Relaxed structures from a DFT study of an adlayer of SiH on Si-terminated NiSi2(111)

They can include metastable forms and reference structures, such as a clean host or a free molecule. Learned potentials proposed many of the starting structures, and made any amorphous part.

A slab (HNi36Si73), relaxed in rev-vdW-DF2 with the first 54 atoms held:
110
Lattice="11.5344 0 0 -5.7672 9.9891 0 0 0 27.5" pbc="T T F"
Si 0 2.22 6
Si 3.845 2.22 6
Si 7.69 2.22 6
Si -1.922 5.55 6
Si 1.922 5.55 6
Si 5.767 5.55 6
Si -3.845 8.879 6
Si 0 8.879 6
Si 3.845 8.879 6
Ni 1.922 1.11 6.785
Ni 5.767 1.11 6.785
Ni 9.612 1.11 6.785
Ni 0 4.44 6.785
Ni 3.845 4.44 6.785
Ni 7.69 4.44 6.785
Ni -1.922 7.769 6.785
Ni 1.922 7.769 6.785
Ni 5.767 7.769 6.785
Si 0 0 7.57
Si 3.845 0 7.57
Si 7.69 0 7.57
Si -1.922 3.33 7.57
Si 1.922 3.33 7.57
Si 5.767 3.33 7.57
Si -3.845 6.659 7.57
Si 0 6.659 7.57
Si 3.845 6.659 7.57
Si 1.922 1.11 9.139
Si 5.767 1.11 9.139
Si 9.612 1.11 9.139
Si 0 4.44 9.139
Si 3.845 4.44 9.139
Si 7.69 4.44 9.139
Si -1.922 7.769 9.139
Si 1.922 7.769 9.139
Si 5.767 7.769 9.139
Ni 0 0 9.924
Ni 3.845 0 9.924
Ni 7.69 0 9.924
Ni -1.922 3.33 9.924
Ni 1.922 3.33 9.924
Ni 5.767 3.33 9.924
Ni -3.845 6.659 9.924
Ni 0 6.659 9.924
Ni 3.845 6.659 9.924
Si 0 2.22 10.709
Si 3.845 2.22 10.709
Si 7.69 2.22 10.709
Si -1.922 5.55 10.709
Si 1.922 5.55 10.709
Si 5.767 5.55 10.709
Si -3.845 8.879 10.709
Si 0 8.879 10.709
Si 3.845 8.879 10.709
Si -1.89 3.317 12.274
Si 1.966 3.31 12.272
Si 5.787 3.308 12.272
Si -3.813 6.637 12.276
Si 0.035 6.638 12.275
Si 3.877 6.638 12.275
Si -5.729 9.971 12.274
Si -1.89 9.962 12.273
Si 1.95 9.971 12.274
Ni 0.05 2.208 13.043
Ni 7.708 2.209 13.043
Ni 3.879 2.182 13.088
Ni -1.886 5.534 13.06
Ni 1.962 5.526 13.068
Ni 5.797 5.523 13.066
Ni -3.809 8.856 13.057
Ni 0.035 8.857 13.059
Ni 3.88 8.855 13.059
Si 9.648 1.101 13.778
Si 1.951 1.079 13.884
Si 5.812 1.081 13.885
Si 0.039 4.415 13.863
Si 3.88 4.408 13.871
Si 7.727 4.416 13.863
Si -1.884 7.75 13.863
Si 1.961 7.746 13.856
Si 5.803 7.746 13.852
Si 0.08 2.196 15.426
Si 7.721 2.196 15.427
Si -1.866 5.512 15.442
Si -3.769 8.829 15.443
Si 0.036 8.828 15.443
Si 3.901 8.866 15.437
Si 3.899 2.162 15.478
Si 1.989 5.526 15.453
Si 5.811 5.524 15.453
Ni 9.667 1.143 16.028
Ni 5.82 7.75 16.15
Ni 1.964 1.051 16.204
Ni 5.836 1.05 16.204
Ni 0.067 4.412 16.17
Ni 3.901 4.393 16.174
Ni 7.736 4.412 16.171
Ni -1.866 7.715 16.171
Ni 1.983 7.751 16.155
Si -1.868 3.301 16.901
Si 1.972 3.283 16.902
Si 5.827 3.282 16.903
Si -3.807 6.634 16.895
Si 0.071 6.634 16.899
Si 3.901 6.636 16.917
Si -1.867 9.937 16.925
Si 2.026 9.956 16.998
Si 5.771 9.955 16.997
Si 9.664 0.519 18.36
H 9.658 1.749 19.24

A slab (HNi36Si73), relaxed in rev-vdW-DF2 with the first 54 atoms held:
110
Lattice="11.5344 0 0 -5.7672 9.9891 0 0 0 27.5" pbc="T T F"
Si 0 2.22 6
Si 3.845 2.22 6
Si 7.69 2.22 6
Si -1.922 5.55 6
Si 1.922 5.55 6
Si 5.767 5.55 6
Si -3.845 8.879 6
Si 0 8.879 6
Si 3.845 8.879 6
Ni 1.922 1.11 6.785
Ni 5.767 1.11 6.785
Ni 9.612 1.11 6.785
Ni 0 4.44 6.785
Ni 3.845 4.44 6.785
Ni 7.69 4.44 6.785
Ni -1.922 7.769 6.785
Ni 1.922 7.769 6.785
Ni 5.767 7.769 6.785
Si 0 0 7.57
Si 3.845 0 7.57
Si 7.69 0 7.57
Si -1.922 3.33 7.57
Si 1.922 3.33 7.57
Si 5.767 3.33 7.57
Si -3.845 6.659 7.57
Si 0 6.659 7.57
Si 3.845 6.659 7.57
Si 1.922 1.11 9.139
Si 5.767 1.11 9.139
Si 9.612 1.11 9.139
Si 0 4.44 9.139
Si 3.845 4.44 9.139
Si 7.69 4.44 9.139
Si -1.922 7.769 9.139
Si 1.922 7.769 9.139
Si 5.767 7.769 9.139
Ni 0 0 9.924
Ni 3.845 0 9.924
Ni 7.69 0 9.924
Ni -1.922 3.33 9.924
Ni 1.922 3.33 9.924
Ni 5.767 3.33 9.924
Ni -3.845 6.659 9.924
Ni 0 6.659 9.924
Ni 3.845 6.659 9.924
Si 0 2.22 10.709
Si 3.845 2.22 10.709
Si 7.69 2.22 10.709
Si -1.922 5.55 10.709
Si 1.922 5.55 10.709
Si 5.767 5.55 10.709
Si -3.845 8.879 10.709
Si 0 8.879 10.709
Si 3.845 8.879 10.709
Si -1.89 3.303 12.273
Si 1.95 3.312 12.274
Si 5.805 3.312 12.274
Si -3.801 6.64 12.272
Si 0.02 6.638 12.272
Si 3.877 6.646 12.274
Si -5.733 9.968 12.275
Si -1.89 9.968 12.275
Si 1.953 9.967 12.276
Ni 1.941 5.539 13.043
Ni 5.817 5.538 13.043
Ni 0.035 2.198 13.059
Ni 3.879 2.196 13.059
Ni 7.725 2.197 13.057
Ni -1.889 5.512 13.088
Ni -3.806 8.855 13.068
Ni 0.029 8.853 13.066
Ni 3.881 8.864 13.06
Si 3.88 4.431 13.778
Si 1.961 1.087 13.856
Si 5.803 1.087 13.852
Si 9.65 1.091 13.863
Si 0.045 4.41 13.886
Si 7.718 4.409 13.884
Si -1.887 7.737 13.87
Si 1.959 7.746 13.863
Si 5.806 7.745 13.863
Si 0.035 2.168 15.444
Si 3.9 2.207 15.437
Si 7.765 2.17 15.443
Si 1.953 5.526 15.427
Si 5.846 5.525 15.426
Si 3.901 8.842 15.442
Si -1.869 5.492 15.478
Si -3.779 8.856 15.453
Si 0.043 8.854 15.452
Ni 3.899 4.472 16.028
Ni 5.82 1.091 16.15
Ni 1.983 1.092 16.156
Ni 9.668 1.055 16.171
Ni 0.068 4.38 16.205
Ni 7.73 4.38 16.205
Ni -1.867 7.723 16.174
Ni 1.968 7.742 16.171
Ni 5.834 7.741 16.17
Si -1.868 3.277 16.925
Si -3.796 6.613 16.902
Si 0.059 6.612 16.902
Si 3.899 6.63 16.9
Si -5.696 9.964 16.9
Si -1.867 9.966 16.917
Si 1.959 9.963 16.895
Si 2.026 3.297 16.998
Si 5.769 3.295 16.997
Si 3.897 3.847 18.363
H 3.885 5.084 19.236

A slab (HNi36Si73), relaxed in rev-vdW-DF2 with the first 54 atoms held:
110
Lattice="11.5344 0 0 -5.7672 9.9891 0 0 0 27.5" pbc="T T F"
Si 0 2.22 6
Si 3.845 2.22 6
Si 7.69 2.22 6
Si -1.922 5.55 6
Si 1.922 5.55 6
Si 5.767 5.55 6
Si -3.845 8.879 6
Si 0 8.879 6
Si 3.845 8.879 6
Ni 1.922 1.11 6.785
Ni 5.767 1.11 6.785
Ni 9.612 1.11 6.785
Ni 0 4.44 6.785
Ni 3.845 4.44 6.785
Ni 7.69 4.44 6.785
Ni -1.922 7.769 6.785
Ni 1.922 7.769 6.785
Ni 5.767 7.769 6.785
Si 0 0 7.57
Si 3.845 0 7.57
Si 7.69 0 7.57
Si -1.922 3.33 7.57
Si 1.922 3.33 7.57
Si 5.767 3.33 7.57
Si -3.845 6.659 7.57
Si 0 6.659 7.57
Si 3.845 6.659 7.57
Si 1.922 1.11 9.139
Si 5.767 1.11 9.139
Si 9.612 1.11 9.139
Si 0 4.44 9.139
Si 3.845 4.44 9.139
Si 7.69 4.44 9.139
Si -1.922 7.769 9.139
Si 1.922 7.769 9.139
Si 5.767 7.769 9.139
Ni 0 0 9.924
Ni 3.845 0 9.924
Ni 7.69 0 9.924
Ni -1.922 3.33 9.924
Ni 1.922 3.33 9.924
Ni 5.767 3.33 9.924
Ni -3.845 6.659 9.924
Ni 0 6.659 9.924
Ni 3.845 6.659 9.924
Si 0 2.22 10.709
Si 3.845 2.22 10.709
Si 7.69 2.22 10.709
Si -1.922 5.55 10.709
Si 1.922 5.55 10.709
Si 5.767 5.55 10.709
Si -3.845 8.879 10.709
Si 0 8.879 10.709
Si 3.845 8.879 10.709
Si -1.89 3.309 12.279
Si 1.942 3.304 12.27
Si 5.811 3.304 12.272
Si -3.801 6.649 12.274
Si 0.017 6.649 12.272
Si 3.876 6.655 12.27
Si -5.736 9.971 12.278
Si -1.892 9.956 12.274
Si 1.957 9.971 12.279
Ni 3.878 2.174 13.041
Ni 1.931 5.545 13.039
Ni 5.823 5.543 13.042
Ni 0.032 2.197 13.064
Ni 7.727 2.198 13.064
Ni -1.89 5.528 13.079
Ni -3.813 8.861 13.08
Ni 0.035 8.861 13.079
Ni 3.881 8.862 13.064
Si 3.876 4.421 13.653
Si 1.958 1.089 13.878
Si 5.805 1.091 13.874
Si 9.649 1.088 13.874
Si 0.036 4.416 13.875
Si 7.725 4.416 13.874
Si -1.888 7.749 13.879
Si 5.803 7.748 13.878
Si 1.961 7.75 13.875
Si 3.901 2.164 15.425
Si 1.961 5.527 15.422
Si 5.843 5.529 15.425
Si 0.044 2.18 15.455
Si 7.757 2.181 15.457
Si -1.867 5.511 15.47
Si -3.796 8.851 15.471
Si 0.061 8.851 15.47
Si 3.902 8.862 15.455
Ni 3.902 4.406 15.845
Ni 1.977 1.092 16.189
Ni 5.826 1.091 16.186
Ni 9.668 1.078 16.18
Ni 0.068 4.398 16.187
Ni 7.735 4.399 16.186
Ni -1.865 7.737 16.182
Ni 1.993 7.732 16.187
Ni 5.81 7.731 16.189
Si -1.867 3.301 16.912
Si -3.799 6.622 16.921
Si 0.065 6.622 16.917
Si -5.712 9.957 16.916
Si -1.867 9.968 16.921
Si 1.975 9.956 16.913
Si 2.044 3.336 16.995
Si 5.755 3.337 16.996
Si 3.9 6.551 16.995
Si 3.895 4.411 18.188
H 3.895 4.409 19.682

A slab (H4Ni36Si76), relaxed in rev-vdW-DF2 with the first 54 atoms held:
116
Lattice="11.5344 0 0 -5.7672 9.9891 0 0 0 27.5" pbc="T T F"
Si 0 2.22 6
Si 3.845 2.22 6
Si 7.69 2.22 6
Si -1.922 5.55 6
Si 1.922 5.55 6
Si 5.767 5.55 6
Si -3.845 8.879 6
Si 0 8.879 6
Si 3.845 8.879 6
Ni 1.922 1.11 6.785
Ni 5.767 1.11 6.785
Ni 9.612 1.11 6.785
Ni 0 4.44 6.785
Ni 3.845 4.44 6.785
Ni 7.69 4.44 6.785
Ni -1.922 7.769 6.785
Ni 1.922 7.769 6.785
Ni 5.767 7.769 6.785
Si 0 0 7.57
Si 3.845 0 7.57
Si 7.69 0 7.57
Si -1.922 3.33 7.57
Si 1.922 3.33 7.57
Si 5.767 3.33 7.57
Si -3.845 6.659 7.57
Si 0 6.659 7.57
Si 3.845 6.659 7.57
Si 1.922 1.11 9.139
Si 5.767 1.11 9.139
Si 9.612 1.11 9.139
Si 0 4.44 9.139
Si 3.845 4.44 9.139
Si 7.69 4.44 9.139
Si -1.922 7.769 9.139
Si 1.922 7.769 9.139
Si 5.767 7.769 9.139
Ni 0 0 9.924
Ni 3.845 0 9.924
Ni 7.69 0 9.924
Ni -1.922 3.33 9.924
Ni 1.922 3.33 9.924
Ni 5.767 3.33 9.924
Ni -3.845 6.659 9.924
Ni 0 6.659 9.924
Ni 3.845 6.659 9.924
Si 0 2.22 10.709
Si 3.845 2.22 10.709
Si 7.69 2.22 10.709
Si -1.922 5.55 10.709
Si 1.922 5.55 10.709
Si 5.767 5.55 10.709
Si -3.845 8.879 10.709
Si 0 8.879 10.709
Si 3.845 8.879 10.709
Si -1.898 3.314 12.265
Si 1.95 3.317 12.269
Si 5.788 3.316 12.272
Si 0.019 6.647 12.287
Si 3.873 6.64 12.267
Si -3.814 6.654 12.271
Si -5.725 9.964 12.264
Si -1.886 9.975 12.288
Si 1.948 9.964 12.272
Ni 0.033 2.195 13.024
Ni 3.884 8.852 13.043
Ni 3.862 2.217 13.076
Ni 7.714 2.199 13.055
Ni -1.911 5.526 13.062
Ni 1.95 5.537 13.08
Ni 5.801 5.541 13.056
Ni -3.805 8.867 13.087
Ni 0.041 8.861 13.098
Si 5.788 1.097 13.844
Si 9.649 1.088 13.801
Si 0.017 4.409 13.829
Si 7.714 4.414 13.839
Si 1.952 1.099 13.867
Si 3.882 4.436 13.864
Si -1.88 7.743 13.877
Si 1.968 7.761 13.879
Si 5.811 7.757 13.859
Si 0.05 2.162 15.382
Si 7.755 2.178 15.39
Si -1.916 5.477 15.441
Si 1.927 5.525 15.422
Si 5.836 5.567 15.411
Si 3.955 8.854 15.399
Si 3.839 2.223 15.454
Si -3.752 8.869 15.47
Si 0.079 8.854 15.497
Ni 9.666 1.076 16.092
Ni 0.027 4.384 16.117
Ni 1.968 1.099 16.195
Ni 5.786 1.127 16.157
Ni 7.694 4.386 16.173
Ni 3.893 4.483 16.195
Ni -1.831 7.715 16.189
Ni 2.039 7.754 16.211
Ni 5.868 7.766 16.186
Si 0.038 0.006 16.915
Si 5.755 3.337 16.914
Si -3.763 6.645 16.934
Si 2.037 9.975 16.944
Si -1.818 3.245 16.977
Si 1.883 3.287 17.009
Si 0.012 6.554 16.995
Si 3.997 6.706 16.983
Si -1.891 9.946 16.955
Si 6.614 1.448 18.351
Si 7.814 3.504 18.36
Si 3.083 4.799 18.378
Si 1.896 6.856 18.38
H 5.826 1.111 19.578
H 3.876 4.45 19.6
H 7.676 4.365 19.577
H 1.956 7.694 19.62

A slab (H4Ni36Si76), relaxed in rev-vdW-DF2 with the first 54 atoms held:
116
Lattice="11.5344 0 0 -5.7672 9.9891 0 0 0 27.5" pbc="T T F"
Si 0 2.22 6
Si 3.845 2.22 6
Si 7.69 2.22 6
Si -1.922 5.55 6
Si 1.922 5.55 6
Si 5.767 5.55 6
Si -3.845 8.879 6
Si 0 8.879 6
Si 3.845 8.879 6
Ni 1.922 1.11 6.785
Ni 5.767 1.11 6.785
Ni 9.612 1.11 6.785
Ni 0 4.44 6.785
Ni 3.845 4.44 6.785
Ni 7.69 4.44 6.785
Ni -1.922 7.769 6.785
Ni 1.922 7.769 6.785
Ni 5.767 7.769 6.785
Si 0 0 7.57
Si 3.845 0 7.57
Si 7.69 0 7.57
Si -1.922 3.33 7.57
Si 1.922 3.33 7.57
Si 5.767 3.33 7.57
Si -3.845 6.659 7.57
Si 0 6.659 7.57
Si 3.845 6.659 7.57
Si 1.922 1.11 9.139
Si 5.767 1.11 9.139
Si 9.612 1.11 9.139
Si 0 4.44 9.139
Si 3.845 4.44 9.139
Si 7.69 4.44 9.139
Si -1.922 7.769 9.139
Si 1.922 7.769 9.139
Si 5.767 7.769 9.139
Ni 0 0 9.924
Ni 3.845 0 9.924
Ni 7.69 0 9.924
Ni -1.922 3.33 9.924
Ni 1.922 3.33 9.924
Ni 5.767 3.33 9.924
Ni -3.845 6.659 9.924
Ni 0 6.659 9.924
Ni 3.845 6.659 9.924
Si 0 2.22 10.709
Si 3.845 2.22 10.709
Si 7.69 2.22 10.709
Si -1.922 5.55 10.709
Si 1.922 5.55 10.709
Si 5.767 5.55 10.709
Si -3.845 8.879 10.709
Si 0 8.879 10.709
Si 3.845 8.879 10.709
Si -1.893 3.313 12.283
Si 1.947 3.304 12.269
Si 5.799 3.304 12.271
Si -3.806 6.644 12.271
Si 0.032 6.645 12.27
Si 3.878 6.64 12.264
Si -5.733 9.981 12.269
Si -1.901 9.977 12.285
Si 1.951 9.968 12.27
Ni 1.955 5.521 13.036
Ni 3.886 8.866 13.036
Ni 0.029 2.203 13.085
Ni 3.875 2.214 13.076
Ni 7.717 2.179 13.067
Ni -1.873 5.546 13.067
Ni 5.804 5.528 13.053
Ni -3.824 8.856 13.076
Ni 0.025 8.865 13.08
Si 3.88 4.431 13.837
Si 7.737 4.412 13.805
Si 1.965 7.745 13.809
Si 5.792 7.743 13.837
Si 1.956 1.091 13.87
Si 5.79 1.099 13.877
Si 9.646 1.083 13.866
Si 0.04 4.423 13.866
Si -1.901 7.756 13.877
Si 7.764 2.14 15.449
Si 3.884 2.243 15.448
Si -1.816 5.525 15.449
Si 1.975 5.509 15.392
Si 5.851 5.501 15.385
Si -3.845 8.834 15.448
Si 0.035 8.859 15.421
Si 3.906 8.854 15.392
Si 0.031 2.202 15.468
Ni 7.78 4.388 16.083
Ni 1.957 7.75 16.095
Ni 1.962 1.087 16.183
Ni 5.772 1.096 16.212
Ni 9.667 1.056 16.194
Ni 0.075 4.42 16.194
Ni 3.897 4.471 16.172
Ni 5.766 7.709 16.172
Ni -1.908 7.773 16.212
Si -1.873 3.301 16.937
Si 1.965 3.304 16.931
Si 5.895 3.315 16.941
Si -3.768 6.556 16.941
Si -5.724 9.965 16.93
Si 3.818 0.016 16.982
Si 0.116 6.61 16.983
Si 3.797 6.687 16.951
Si 2.023 9.913 16.983
Si 5.908 0.181 18.38
Si 4.722 4.779 18.355
Si 5.912 6.84 18.355
Si -1.047 8.111 18.38
H 5.821 1.014 19.62
H 3.961 4.415 19.59
H 5.846 7.682 19.59
H -1.813 7.771 19.62

A slab (H6Ni36Si78), relaxed in rev-vdW-DF2 with the first 54 atoms held:
120
Lattice="11.5344 0 0 -5.7672 9.9891 0 0 0 27.5" pbc="T T F"
Si 0 2.22 6
Si 3.845 2.22 6
Si 7.69 2.22 6
Si -1.922 5.55 6
Si 1.922 5.55 6
Si 5.767 5.55 6
Si -3.845 8.879 6
Si 0 8.879 6
Si 3.845 8.879 6
Ni 1.922 1.11 6.785
Ni 5.767 1.11 6.785
Ni 9.612 1.11 6.785
Ni 0 4.44 6.785
Ni 3.845 4.44 6.785
Ni 7.69 4.44 6.785
Ni -1.922 7.769 6.785
Ni 1.922 7.769 6.785
Ni 5.767 7.769 6.785
Si 0 0 7.57
Si 3.845 0 7.57
Si 7.69 0 7.57
Si -1.922 3.33 7.57
Si 1.922 3.33 7.57
Si 5.767 3.33 7.57
Si -3.845 6.659 7.57
Si 0 6.659 7.57
Si 3.845 6.659 7.57
Si 1.922 1.11 9.139
Si 5.767 1.11 9.139
Si 9.612 1.11 9.139
Si 0 4.44 9.139
Si 3.845 4.44 9.139
Si 7.69 4.44 9.139
Si -1.922 7.769 9.139
Si 1.922 7.769 9.139
Si 5.767 7.769 9.139
Ni 0 0 9.924
Ni 3.845 0 9.924
Ni 7.69 0 9.924
Ni -1.922 3.33 9.924
Ni 1.922 3.33 9.924
Ni 5.767 3.33 9.924
Ni -3.845 6.659 9.924
Ni 0 6.659 9.924
Ni 3.845 6.659 9.924
Si 0 2.22 10.709
Si 3.845 2.22 10.709
Si 7.69 2.22 10.709
Si -1.922 5.55 10.709
Si 1.922 5.55 10.709
Si 5.767 5.55 10.709
Si -3.845 8.879 10.709
Si 0 8.879 10.709
Si 3.845 8.879 10.709
Si -1.887 3.317 12.288
Si 1.957 3.315 12.277
Si 5.785 3.305 12.278
Si -3.809 6.646 12.288
Si 0.035 6.644 12.277
Si 3.862 6.635 12.278
Si -5.732 9.976 12.288
Si -1.888 9.974 12.277
Si 1.94 9.965 12.278
Ni 7.703 2.191 13.046
Ni 5.781 5.52 13.046
Ni 3.858 8.85 13.046
Ni 0.048 2.212 13.056
Ni 3.876 2.199 13.054
Ni -1.875 5.542 13.056
Ni 1.953 5.529 13.054
Ni -3.797 8.872 13.056
Ni 0.031 8.858 13.054
Si 9.648 1.092 13.74
Si 7.725 4.422 13.741
Si 5.803 7.752 13.741
Si 1.967 1.096 13.867
Si 5.791 1.082 13.859
Si 0.045 4.426 13.867
Si 3.869 4.412 13.859
Si 1.946 7.742 13.859
Si -1.877 7.756 13.867
Si 0.082 2.207 15.471
Si 3.895 2.189 15.458
Si 7.738 2.185 15.468
Si -1.841 5.537 15.471
Si 1.973 5.519 15.458
Si 5.815 5.515 15.468
Si 0.05 8.849 15.458
Si 3.893 8.844 15.468
Si -3.763 8.866 15.471
Ni 9.689 1.092 15.968
Ni 7.766 4.422 15.968
Ni 5.844 7.751 15.968
Ni 5.814 1.076 16.146
Ni 3.891 4.405 16.147
Ni 1.969 7.735 16.146
Ni 1.991 1.089 16.174
Ni 0.068 4.419 16.175
Ni -1.854 7.748 16.174
Si -1.877 3.295 16.869
Si 1.994 3.312 16.938
Si 5.853 3.317 16.931
Si -3.799 6.625 16.869
Si 0.072 6.642 16.938
Si 3.931 6.646 16.932
Si -5.722 9.955 16.869
Si -1.85 9.971 16.938
Si 2.009 9.976 16.932
Si 8.643 0.493 19.078
Si 8.866 2.841 19.063
Si 6.721 3.823 19.078
Si 6.944 6.172 19.063
Si 4.798 7.153 19.078
Si 5.022 9.502 19.063
H 0.135 0.019 20.172
H 7.801 0.005 20.231
H -1.787 3.347 20.171
H 5.878 3.336 20.229
H -3.71 6.678 20.172
H 3.957 6.666 20.231

A slab (H6Ni36Si78), relaxed in rev-vdW-DF2 with the first 54 atoms held:
120
Lattice="11.5344 0 0 -5.7672 9.9891 0 0 0 27.5" pbc="T T F"
Si 0 2.22 6
Si 3.845 2.22 6
Si 7.69 2.22 6
Si -1.922 5.55 6
Si 1.922 5.55 6
Si 5.767 5.55 6
Si -3.845 8.879 6
Si 0 8.879 6
Si 3.845 8.879 6
Ni 1.922 1.11 6.785
Ni 5.767 1.11 6.785
Ni 9.612 1.11 6.785
Ni 0 4.44 6.785
Ni 3.845 4.44 6.785
Ni 7.69 4.44 6.785
Ni -1.922 7.769 6.785
Ni 1.922 7.769 6.785
Ni 5.767 7.769 6.785
Si 0 0 7.57
Si 3.845 0 7.57
Si 7.69 0 7.57
Si -1.922 3.33 7.57
Si 1.922 3.33 7.57
Si 5.767 3.33 7.57
Si -3.845 6.659 7.57
Si 0 6.659 7.57
Si 3.845 6.659 7.57
Si 1.922 1.11 9.139
Si 5.767 1.11 9.139
Si 9.612 1.11 9.139
Si 0 4.44 9.139
Si 3.845 4.44 9.139
Si 7.69 4.44 9.139
Si -1.922 7.769 9.139
Si 1.922 7.769 9.139
Si 5.767 7.769 9.139
Ni 0 0 9.924
Ni 3.845 0 9.924
Ni 7.69 0 9.924
Ni -1.922 3.33 9.924
Ni 1.922 3.33 9.924
Ni 5.767 3.33 9.924
Ni -3.845 6.659 9.924
Ni 0 6.659 9.924
Ni 3.845 6.659 9.924
Si 0 2.22 10.709
Si 3.845 2.22 10.709
Si 7.69 2.22 10.709
Si -1.922 5.55 10.709
Si 1.922 5.55 10.709
Si 5.767 5.55 10.709
Si -3.845 8.879 10.709
Si 0 8.879 10.709
Si 3.845 8.879 10.709
Si -1.893 3.313 12.279
Si 1.956 3.321 12.268
Si 5.792 3.321 12.267
Si 3.874 6.643 12.279
Si -3.811 6.651 12.268
Si 0.024 6.65 12.267
Si -5.743 9.98 12.267
Si -1.893 9.973 12.279
Si 1.956 9.98 12.268
Ni 0.048 2.21 13.058
Ni 3.874 2.203 13.084
Ni 7.697 2.211 13.058
Ni -1.893 5.532 13.084
Ni 1.93 5.541 13.058
Ni 5.815 5.539 13.057
Ni -3.837 8.871 13.058
Ni 0.048 8.869 13.057
Ni 3.874 8.862 13.084
Si 9.641 1.111 13.811
Si 3.874 4.44 13.811
Si -1.893 7.77 13.811
Si 1.957 1.084 13.865
Si 5.797 1.084 13.867
Si 0.03 4.414 13.867
Si 7.724 4.413 13.865
Si 1.957 7.743 13.866
Si 5.797 7.743 13.867
Si 0.089 2.213 15.418
Si 3.897 2.198 15.419
Si 7.706 2.212 15.417
Si -1.871 5.528 15.419
Si 1.939 5.542 15.417
Si 5.856 5.542 15.418
Si -3.829 8.872 15.416
Si 0.089 8.872 15.419
Si 3.897 8.858 15.419
Ni 9.666 1.098 16.095
Ni 3.899 4.428 16.095
Ni -1.868 7.758 16.095
Ni 1.995 1.057 16.223
Ni 5.802 1.056 16.222
Ni 0.035 4.386 16.222
Ni 7.762 4.386 16.223
Ni 1.995 7.716 16.223
Ni 5.802 7.715 16.221
Si 0.019 0.046 16.971
Si 7.776 0.045 16.971
Si 9.665 3.209 16.986
Si 2.009 3.375 16.971
Si 5.786 3.376 16.971
Si 3.898 6.538 16.987
Si -3.759 6.705 16.97
Si 0.019 6.705 16.971
Si -1.869 9.868 16.986
Si 2.716 1.641 18.388
Si 5.086 1.639 18.387
Si -0.682 4.967 18.387
Si 8.482 4.971 18.388
Si 2.716 8.3 18.388
Si 5.087 8.298 18.386
H 2.03 1.166 19.631
H 5.772 1.161 19.628
H 0.003 4.488 19.628
H 7.795 4.497 19.63
H 2.03 7.825 19.631
H 5.773 7.819 19.627

A slab (H6Ni36Si78), relaxed in rev-vdW-DF2 with the first 54 atoms held:
120
Lattice="11.5344 0 0 -5.7672 9.9891 0 0 0 27.5" pbc="T T F"
Si 0 2.22 6
Si 3.845 2.22 6
Si 7.69 2.22 6
Si -1.922 5.55 6
Si 1.922 5.55 6
Si 5.767 5.55 6
Si -3.845 8.879 6
Si 0 8.879 6
Si 3.845 8.879 6
Ni 1.922 1.11 6.785
Ni 5.767 1.11 6.785
Ni 9.612 1.11 6.785
Ni 0 4.44 6.785
Ni 3.845 4.44 6.785
Ni 7.69 4.44 6.785
Ni -1.922 7.769 6.785
Ni 1.922 7.769 6.785
Ni 5.767 7.769 6.785
Si 0 0 7.57
Si 3.845 0 7.57
Si 7.69 0 7.57
Si -1.922 3.33 7.57
Si 1.922 3.33 7.57
Si 5.767 3.33 7.57
Si -3.845 6.659 7.57
Si 0 6.659 7.57
Si 3.845 6.659 7.57
Si 1.922 1.11 9.139
Si 5.767 1.11 9.139
Si 9.612 1.11 9.139
Si 0 4.44 9.139
Si 3.845 4.44 9.139
Si 7.69 4.44 9.139
Si -1.922 7.769 9.139
Si 1.922 7.769 9.139
Si 5.767 7.769 9.139
Ni 0 0 9.924
Ni 3.845 0 9.924
Ni 7.69 0 9.924
Ni -1.922 3.33 9.924
Ni 1.922 3.33 9.924
Ni 5.767 3.33 9.924
Ni -3.845 6.659 9.924
Ni 0 6.659 9.924
Ni 3.845 6.659 9.924
Si 0 2.22 10.709
Si 3.845 2.22 10.709
Si 7.69 2.22 10.709
Si -1.922 5.55 10.709
Si 1.922 5.55 10.709
Si 5.767 5.55 10.709
Si -3.845 8.879 10.709
Si 0 8.879 10.709
Si 3.845 8.879 10.709
Si -1.898 3.318 12.29
Si 1.939 3.299 12.268
Si 5.794 3.293 12.285
Si -3.819 6.639 12.271
Si 3.87 6.637 12.281
Si 0.033 6.654 12.265
Si -5.734 9.982 12.271
Si -1.883 9.963 12.261
Si 1.974 9.98 12.298
Ni 3.86 2.169 13.04
Ni 1.933 5.518 13.02
Ni -1.878 5.559 13.047
Ni -3.803 8.864 13.03
Ni 0.021 2.204 13.07
Ni 7.718 2.203 13.115
Ni 5.795 5.518 13.066
Ni 0.047 8.873 13.063
Ni 3.909 8.855 13.075
Si 3.852 4.397 13.77
Si 7.738 4.439 13.819
Si 1.968 7.733 13.82
Si 5.829 7.737 13.815
Si 1.937 1.079 13.869
Si 5.784 1.092 13.886
Si 9.64 1.082 13.911
Si 0.02 4.422 13.868
Si -1.881 7.77 13.85
Si 3.806 2.149 15.412
Si 1.928 5.476 15.396
Si 5.763 5.476 15.445
Si -1.85 5.556 15.418
Si 0.079 8.841 15.416
Si -3.817 8.866 15.376
Si 0.021 2.213 15.457
Si 7.719 2.17 15.531
Si 3.944 8.826 15.472
Ni 3.803 4.342 16.02
Ni 7.74 4.454 16.091
Ni 1.995 7.71 16.093
Ni 5.871 7.679 16.101
Ni 1.882 1.05 16.191
Ni 5.745 1.075 16.209
Ni 9.633 1.063 16.235
Ni -0.008 4.416 16.189
Ni -1.887 7.791 16.174
Si 5.719 3.328 16.893
Si 3.856 6.526 16.892
Si 3.766 0.026 17.001
Si 1.928 3.295 16.96
Si 9.635 3.266 17.026
Si -3.756 6.64 16.967
Si 0.146 6.594 17.006
Si 2.015 9.862 17.01
Si 5.745 9.935 17.041
Si 5.88 0.166 18.372
Si -1.064 8.107 18.352
Si 8.276 4.668 18.459
Si 6.28 8.074 18.463
Si 6.053 4.274 19.059
Si 4.831 6.342 19.056
H -2.241 5.396 19.294
H -4.088 8.555 19.28
H 5.797 0.987 19.621
H -1.82 7.762 19.594
H 5.713 3.451 20.27
H 3.94 6.449 20.261
